Relaxed structures from a DFT study of a free-standing (101) film of 8 cation layers cut from polar orthorhombic (Pca21) ZrO2; polar axis c, with 1 × (NH2⁻ added on the positive face and H⁺ added on the negative face) per 37 Å² cell

They can include metastable forms, forms that only their symmetry keeps from distorting, and reference structures, such as a clean host or a free molecule. Many lattices were held, and may come from another functional. Learned potentials proposed many of the starting structures, and made any amorphous part.

A film (3 H, 1 N, 32 O and 16 Zr atoms), relaxed in r2SCAN+rVV10:
52
Lattice="5.0622 0 0 0 7.3253 0 0 0 29.1" pbc="T T F"
H 4.231 1.661 6.992
H 3.816 0.136 7.403
O 1.949 5.984 7.436
N 4.358 0.948 7.705
O 1.963 2.316 8.14
Zr 1.232 4.312 8.333
Zr 1.285 0.36 8.398
O 4.393 3.801 8.459
O 0.414 6.08 9.419
Zr 3.674 2.267 9.709
O 2.73 0.163 9.968
O 2.263 4.062 10.052
O 0.382 1.381 10.187
Zr 3.778 5.604 10.354
O 4.645 3.933 11.115
Zr 1.372 0.332 11.741
O 2.773 2.049 11.74
O 2.323 5.638 11.992
O 4.65 6.648 11.977
Zr 1.365 3.687 12.053
O 0.44 1.97 12.86
O 2.317 0.188 13.661
Zr 3.707 5.726 13.655
Zr 3.714 1.807 13.807
O 2.738 3.693 13.791
O 0.385 4.667 13.752
O 4.658 0.076 14.651
Zr 1.352 3.811 15.458
O 2.713 5.606 15.507
O 2.327 1.808 15.62
O 4.687 2.735 15.552
Zr 1.338 7.257 15.676
O 0.36 5.485 16.436
Zr 3.708 1.939 17.245
O 2.357 3.712 17.318
O 0.357 0.823 17.396
Zr 3.698 5.334 17.486
O 2.735 7.237 17.465
O 4.712 3.576 18.265
Zr 1.368 7.324 19.103
O 2.673 1.829 19.151
O 4.68 6.251 19.226
O 2.325 5.333 19.283
Zr 1.285 3.506 19.479
O 0.318 1.637 20.112
Zr 3.738 5.433 20.883
Zr 3.619 1.579 20.974
O 0.328 4.398 21.006
O 2.363 7.284 20.968
O 2.88 3.442 21.218
O 4.556 7.114 22.047
H 0.462 7.1 22.108

A film (3 H, 1 N, 32 O and 16 Zr atoms), relaxed in r2SCAN+rVV10:
52
Lattice="5.0622 0 0 0 7.3253 0 0 0 30.2" pbc="T T F"
H 1.122 6.064 6.995
H 4.779 5.987 7.844
N 0.734 6.011 7.935
O 2.27 2.08 9.284
Zr 1.364 4.224 9.375
O 2.893 5.857 9.389
Zr 1.54 0.133 9.585
O 4.642 3.507 9.586
O 0.544 5.902 10.538
Zr 3.694 2.274 10.998
O 0.351 1.157 11.066
O 2.79 0.235 11.237
O 2.268 3.942 11.171
Zr 3.749 5.595 11.31
O 4.618 3.895 12.201
Zr 1.336 0.307 12.87
O 2.72 2.073 12.931
O 2.322 5.632 13.053
O 4.657 6.623 13.054
Zr 1.34 3.726 13.165
O 0.368 1.954 13.876
Zr 3.695 5.73 14.716
O 2.296 0.176 14.767
Zr 3.688 1.809 14.922
O 2.718 3.709 14.909
O 0.369 4.667 14.859
O 4.656 0.076 15.732
O 4.687 2.73 16.646
Zr 1.349 3.823 16.571
O 2.715 5.615 16.606
O 2.318 1.809 16.725
Zr 1.328 7.254 16.777
O 0.36 5.491 17.546
Zr 3.705 1.943 18.348
O 2.356 3.716 18.422
O 0.347 0.823 18.498
Zr 3.69 5.343 18.585
O 2.727 7.243 18.569
O 4.711 3.579 19.359
Zr 1.362 0.003 20.205
O 2.666 1.833 20.253
O 4.674 6.254 20.328
O 2.319 5.337 20.384
Zr 1.279 3.509 20.58
O 0.31 1.642 21.212
Zr 3.731 5.437 21.984
Zr 3.613 1.583 22.076
O 0.321 4.4 22.106
O 2.355 7.288 22.069
O 2.873 3.446 22.32
O 4.551 7.118 23.147
H 0.457 7.104 23.205

A film (3 H, 1 N, 32 O and 16 Zr atoms), relaxed in r2SCAN+rVV10:
52
Lattice="5.0622 0 0 0 7.3253 0 0 0 29.5" pbc="T T F"
H 4.575 1.315 6.985
H 4.19 7.091 7.387
N 4.885 0.501 7.503
O 2.559 5.793 8.463
O 2.224 2.17 8.631
Zr 1.408 0.241 8.838
Zr 1.37 4.118 8.786
O 4.552 3.56 8.906
O 0.386 5.947 9.648
Zr 3.723 2.244 10.294
O 2.806 0.2 10.501
O 0.417 1.252 10.507
O 2.26 3.952 10.527
Zr 3.721 5.596 10.574
O 4.635 3.932 11.51
Zr 1.381 0.306 12.188
O 2.766 2.065 12.24
O 4.691 6.594 12.312
O 2.327 5.637 12.36
Zr 1.34 3.713 12.505
O 0.412 1.962 13.233
Zr 3.723 5.733 14.001
O 2.34 0.176 14.084
Zr 3.718 1.814 14.243
O 2.746 3.712 14.221
O 0.394 4.67 14.182
O 4.701 0.065 15.021
Zr 1.383 3.825 15.89
O 2.753 5.615 15.913
O 2.352 1.808 16.04
O 4.719 2.732 15.968
Zr 1.362 7.25 16.087
O 0.4 5.494 16.867
Zr 3.738 1.944 17.667
O 2.389 3.717 17.737
O 0.379 0.821 17.807
Zr 3.723 5.345 17.895
O 2.761 7.243 17.883
O 4.743 3.582 18.676
Zr 1.392 0.003 19.516
O 2.695 1.834 19.568
O 4.705 6.256 19.643
O 2.351 5.338 19.696
Zr 1.31 3.512 19.897
O 0.339 1.641 20.523
Zr 3.761 5.439 21.297
Zr 3.643 1.583 21.39
O 0.352 4.402 21.422
O 2.386 7.288 21.382
O 2.904 3.447 21.633
H 0.488 7.106 22.515
O 4.583 7.12 22.459
